Relaxed structures: Cmcm YSi(001) on Aem2 Bi2TeO5(100)

2 cells of YSi(001) on 1 of Bi2TeO5(100), with [1-10] along [001]; the film is strained by +4.5% and −3.9% in the plane and −0.1% along its normal. The learned potential PET-MAD placed the film on the substrate, for up to three pairs of terminations. DFT then relaxed up to 6 Å on each side of the interface, with the rest of the substrate held and the rest of the film rigid, and the same atoms of each slab alone.

The interface (16 Bi, 40 O, 12 Si, 8 Te and 12 Y atoms), relaxed in r2SCAN+rVV10:
88
Lattice="5.4944 0 0 2.7472 8.2197 0 0 0 48" pbc="T T F"
O 1.599 2.393 7.29
O 7.108 5.812 7.293
Bi 5.737 4.11 7.874
Te 2.973 1.324 7.987
Te 2.977 6.899 7.985
O 4.063 2.601 8.829
O 4.079 5.635 8.831
O 2.122 0.672 9.519
O 7.615 7.555 9.512
O 6.392 4.103 9.811
Bi 2.832 4.109 10.851
Bi 5.724 1.394 10.976
Bi 5.723 6.827 10.977
O 1.771 2.643 12.028
O 7.265 5.577 12.028
O 1.351 0 12.237
O 4.098 0 12.237
O 4.518 2.643 12.447
O 4.518 5.577 12.447
Bi 2.979 1.397 13.5
Bi 2.979 6.823 13.5
Bi 5.573 4.11 13.625
O 3.633 4.11 14.646
O 4.872 0.735 14.968
O 4.872 7.485 14.968
O 1.323 2.611 15.649
O 6.817 5.608 15.649
Te 5.772 1.31 16.493
Te 5.772 6.91 16.493
Bi 2.903 4.11 16.575
O 4.426 2.386 17.24
O 4.426 5.833 17.24
O 1.679 2.386 18.755
O 7.174 5.833 18.755
Bi 5.65 4.11 19.42
Te 3.025 1.31 19.503
Te 3.025 6.91 19.503
O 4.07 2.611 20.347
O 4.07 5.608 20.347
O 2.125 0.735 21.027
O 7.62 7.485 21.027
O 6.38 4.11 21.349
Bi 2.825 4.11 22.37
Bi 5.727 1.397 22.496
Bi 5.727 6.823 22.496
O 1.771 2.643 23.549
O 7.265 5.577 23.549
O 1.351 0 23.758
O 4.098 0 23.758
O 4.42 2.734 23.863
O 4.523 5.585 23.985
Bi 2.959 1.379 24.974
Bi 3.017 6.754 24.997
Bi 5.47 4.027 25.208
O 5.174 1.605 26.213
O 3.572 4.434 26.209
O 5.085 7.504 26.445
O 1.969 2.351 27.446
O 6.565 5.356 27.398
Te 5.92 1.384 27.921
Te 5.82 6.959 28.095
Bi 2.888 4.222 28.172
O 4.983 2.802 28.782
O 4.091 6.424 28.754
Y 3.953 6.924 30.927
Si 2.429 1.519 30.988
Y 5.31 2.881 30.962
Si 6.658 5.688 31.045
Si 1.115 1.028 32.937
Si 5.255 5.155 32.926
Y 6.62 8.035 32.948
Y 2.512 3.904 32.951
Si 2.567 1.617 34.892
Y 5.271 2.826 34.874
Si 6.695 5.731 34.904
Y 3.899 6.937 34.879
Si 1.077 1.014 36.794
Y 2.467 3.908 36.815
Si 5.198 5.124 36.794
Y 6.588 8.018 36.815
Si 2.512 1.597 38.738
Y 5.225 2.811 38.732
Si 6.632 5.707 38.738
Y 3.852 6.92 38.732
Y 2.391 3.865 40.636
Y 6.512 7.975 40.636
Si 1.183 1.089 40.666
Si 5.303 5.198 40.666

The strained slab of Cmcm YSi(001) alone (12 Si and 12 Y atoms), relaxed in r2SCAN+rVV10:
24
Lattice="5.4944 0 0 2.7472 8.2197 0 0 0 23.04" pbc="T T F"
Si 2.449 1.55 6.662
Y 5.352 2.878 6.703
Si 6.569 5.66 6.662
Y 3.979 6.988 6.702
Si 1.142 1.051 8.61
Y 2.523 3.932 8.606
Si 5.263 5.161 8.61
Y 6.644 8.042 8.606
Y 5.286 2.837 10.534
Y 3.912 6.947 10.534
Si 2.582 1.63 10.566
Si 6.702 5.74 10.566
Si 1.1 1.029 12.461
Y 2.49 3.923 12.482
Si 5.22 5.138 12.461
Y 6.61 8.033 12.482
Si 2.534 1.612 14.405
Y 5.247 2.826 14.399
Si 6.655 5.721 14.405
Y 3.874 6.935 14.399
Si 1.205 1.103 16.333
Y 2.414 3.88 16.303
Si 5.326 5.213 16.333
Y 6.534 7.99 16.303
